Relaxed point defects in CaHf4N6 (C2/m)

Each is one defect in a periodic cell, named by the atoms that it adds and removes. Nearby atoms may have rearranged, and its site needn't be the most stable one. Unless it was free, the lattice is the bulk crystal's, which may come from another functional.

One N vacancy (Ca8Hf32N47), relaxed in r2SCAN:
87
Lattice="3.6168 0 -10.3917 -11.0444 0 -0.0742 16.5666 9.9477 0.1113" pbc="T T T"
Hf 6.366 3.3 -10.367
Hf 0.805 3.352 -10.406
Hf 6.328 6.595 -10.369
Hf 11.888 6.647 -10.33
N -0.975 0 -9.124
N -3.705 1.912 -9.102
N 1.813 1.927 -9.092
N 4.578 3 -9.056
N -0.943 3.063 -9.096
N 1.779 4.98 -9.108
N 7.301 4.968 -9.071
N 4.579 6.885 -9.059
N 7.335 8.021 -9.055
N 10.1 6.948 -9.019
N 12.862 8.035 -8.991
Ca -8.262 0 -7.933
Ca -2.803 0 -7.82
Hf -0.025 1.586 -7.83
Hf -5.522 1.661 -7.757
Hf 2.72 3.373 -7.801
Hf 8.277 3.388 -7.779
Ca -0.021 4.972 -7.78
Hf 2.755 6.559 -7.816
Hf 8.242 6.575 -7.764
Ca 5.501 4.976 -7.743
Hf 16.542 8.362 -7.719
Hf 11.044 8.287 -7.646
N 0.946 0 -6.552
N -4.654 0 -6.549
N -1.922 1.916 -6.543
N 3.611 1.922 -6.505
N 0.845 3.044 -6.531
N 6.36 3.062 -6.471
N 3.639 4.977 -6.496
N 9.162 4.97 -6.459
N 6.368 6.904 -6.494
N 9.133 8.026 -6.468
N 11.882 6.886 -6.434
N 14.645 8.031 -6.432
Hf -3.696 1.642 -5.213
Hf 1.82 1.631 -5.217
Hf -0.952 3.309 -5.219
Hf 4.57 6.639 -5.182
Hf 7.342 8.316 -5.18
Hf 4.551 3.344 -5.149
Hf 10.073 6.604 -5.112
Hf 12.871 8.306 -5.102
N -8.307 0 -3.968
N -2.8 0 -3.931
N -5.519 1.919 -3.914
N 0.015 1.912 -3.893
N -2.75 3.058 -3.902
N 2.771 3.062 -3.865
N -0.029 4.972 -3.913
N 5.493 4.975 -3.876
N 2.773 6.89 -3.865
N 5.537 8.035 -3.856
N 8.293 6.886 -3.828
N 11.048 8.029 -3.803
Ca -10.14 0 -2.666
Hf -7.375 1.589 -2.658
Hf 0.943 3.385 -2.654
Ca -4.627 0 -2.632
Hf -1.869 1.584 -2.628
Hf 6.424 3.376 -2.561
Ca -1.839 4.961 -2.59
Ca 3.683 4.987 -2.553
Hf 0.902 6.572 -2.598
Hf 6.465 6.562 -2.617
Hf 9.191 8.359 -2.546
Hf 14.697 8.363 -2.516
N -6.459 0 -1.334
N -0.932 0 -1.3
N -3.742 1.92 -1.348
N 1.773 1.921 -1.319
N 4.545 3.044 -1.287
N -0.991 3.062 -1.339
N 1.827 4.972 -1.29
N 7.349 4.976 -1.253
N 4.531 6.885 -1.302
N 10.067 6.904 -1.25
N 7.296 8.026 -1.282
N 12.824 8.028 -1.237
Hf -0.069 1.74 -0.081
Hf -5.533 1.637 -0.043
Hf 5.453 8.208 -0.044
Hf 11.034 8.311 0.069
